Relaxed structures from a DFT study of the aqueous equilibrium [Hg(NH3)4]²⁺ + NH3 ⇌ [Hg(NH3)5]²⁺

They can include metastable forms and fragments. Learned potentials proposed many of the starting structures.

A dissolved species (15 H, 1 Hg and 5 N atoms, charge +2, singlet), relaxed in B3LYP-D4 in a continuum of water:
21
pbc="F F F"
Hg -0.005 0.002 -0.008
N 1.142 0.067 2.179
H 0.5 0.316 2.934
H 1.898 0.755 2.181
H 1.553 -0.839 2.414
N -1.156 -0.069 -2.185
H -0.762 0.608 -2.842
H -2.151 0.142 -2.086
H -1.079 -0.993 -2.616
N 2.036 -0.574 -1.028
H 2.431 -1.421 -0.613
H 2.728 0.171 -0.919
H 1.924 -0.745 -2.03
N -1.443 -1.689 0.772
H -1.293 -1.885 1.764
H -2.425 -1.427 0.655
H -1.297 -2.563 0.261
N -0.582 2.267 0.257
H 0.234 2.832 0.504
H -1.272 2.386 1.002
H -0.981 2.659 -0.598

A dissolved species (15 H, 1 Hg and 5 N atoms, charge +2, singlet), relaxed in B3LYP-D4 in a continuum of water:
21
pbc="F F F"
Hg -0.006 -0.003 0.002
N 0.395 2.281 0.404
H -0.477 2.813 0.456
H 0.959 2.692 -0.344
H 0.898 2.427 1.282
N 2.052 -0.561 1.244
H 2.018 -0.212 2.204
H 2.199 -1.572 1.292
H 2.878 -0.154 0.8
N 0.854 -1.091 -1.899
H 1.403 -0.447 -2.474
H 1.466 -1.869 -1.642
H 0.107 -1.467 -2.487
N -1.286 -1.242 1.536
H -0.914 -2.187 1.653
H -2.259 -1.329 1.233
H -1.29 -0.798 2.457
N -2.021 0.609 -1.283
H -1.781 1.181 -2.095
H -2.681 1.145 -0.714
H -2.514 -0.218 -1.626

A dissolved species (15 H, 1 Hg and 5 N atoms, charge +2, singlet), relaxed in B3LYP-D4 in a continuum of water:
21
pbc="F F F"
Hg -0.003 -0.005 -0.005
N -0.573 -0.995 -2.19
H -0.627 -0.285 -2.923
H -1.477 -1.471 -2.158
H 0.125 -1.683 -2.481
N -1.933 1.339 -0.072
H -2.581 1.093 0.68
H -1.7 2.329 0.036
H -2.436 1.236 -0.957
N 0.572 0.969 2.19
H -0.156 0.787 2.884
H 0.688 1.983 2.129
H 1.445 0.583 2.555
N -0.08 -2.152 0.95
H 0.686 -2.736 0.604
H -0.955 -2.63 0.724
H -0.003 -2.117 1.969
N 2.011 0.839 -0.881
H 2.09 1.847 -0.73
H 2.82 0.399 -0.436
H 2.086 0.671 -1.887

A dissolved species (15 H, 1 Hg and 5 N atoms, charge +2, singlet), relaxed in B3LYP-D4 in a continuum of water:
21
pbc="F F F"
Hg -0.013 0.008 0.008
N -0.49 -1.574 1.683
H -1.455 -1.5 2.013
H 0.123 -1.456 2.493
H -0.357 -2.528 1.336
N -0.072 -0.66 -2.251
H -1.03 -0.79 -2.582
H 0.369 0.04 -2.853
H 0.426 -1.542 -2.393
N -2.383 0.658 -0.123
H -2.973 -0.14 -0.369
H -2.721 1.027 0.768
H -2.532 1.379 -0.831
N 2.371 -0.629 0.091
H 2.764 -0.498 1.026
H 2.503 -1.611 -0.161
H 2.93 -0.07 -0.556
N 0.565 2.209 0.606
H -0.202 2.684 1.088
H 0.798 2.764 -0.22
H 1.378 2.228 1.226

A dissolved species with 12 outer waters (39 H, 1 Hg, 5 N and 12 O atoms, charge +2, singlet), relaxed in B3LYP-D4 in a continuum of water:
57
pbc="F F F"
Hg -1.007 0.169 0.197
N -0.223 0.925 2.441
H 0.193 0.115 2.909
H -0.982 1.281 3.024
H 0.486 1.656 2.373
N -2.289 -0.411 -1.826
H -1.971 0.195 -2.588
H -3.293 -0.278 -1.703
H -2.13 -1.381 -2.106
N 1.062 -0.544 -0.493
H 1.249 -1.461 -0.072
H 1.791 0.111 -0.189
H 1.101 -0.642 -1.513
N -2.179 -1.566 1.31
H -1.832 -1.717 2.259
H -3.183 -1.392 1.368
H -2.03 -2.429 0.773
N -1.722 2.393 -0.074
H -0.896 2.983 0.071
H -2.432 2.654 0.613
H -2.096 2.587 -1.004
O 1.088 -1.739 3.184
H 1.151 -2.346 3.955
H 1.052 -2.317 2.386
O 0.402 3.566 -2.492
H -0.346 4.202 -2.422
H 0.725 3.464 -1.567
O 1.292 -3.351 5.447
H 0.496 -3.876 5.627
H 2.004 -4.008 5.383
O -0.708 -3.127 -3.077
H -0.208 -2.29 -3.255
H -1.46 -3.111 -3.688
O 0.74 -0.852 -3.48
H 1.401 -0.891 -4.187
H 0.235 -0.01 -3.629
O 3.138 0.045 3.078
H 3.031 0.601 3.865
H 2.402 -0.62 3.133
O -1.812 5.256 -2.308
H -1.607 6.203 -2.254
H -2.274 5.061 -1.477
O -0.716 1.423 -3.712
H -0.291 2.193 -3.247
H -0.864 1.722 -4.621
O 1.052 -3.245 0.881
H 0.23 -3.522 0.402
H 1.668 -3.987 0.801
O 1.155 3.407 0.182
H 1.822 2.721 0.436
H 1.532 4.25 0.474
O 2.958 1.442 0.758
H 3.868 1.613 0.474
H 3.032 0.969 1.628
O -1.236 -3.804 -0.493
H -1.079 -3.552 -1.439
H -1.494 -4.738 -0.515
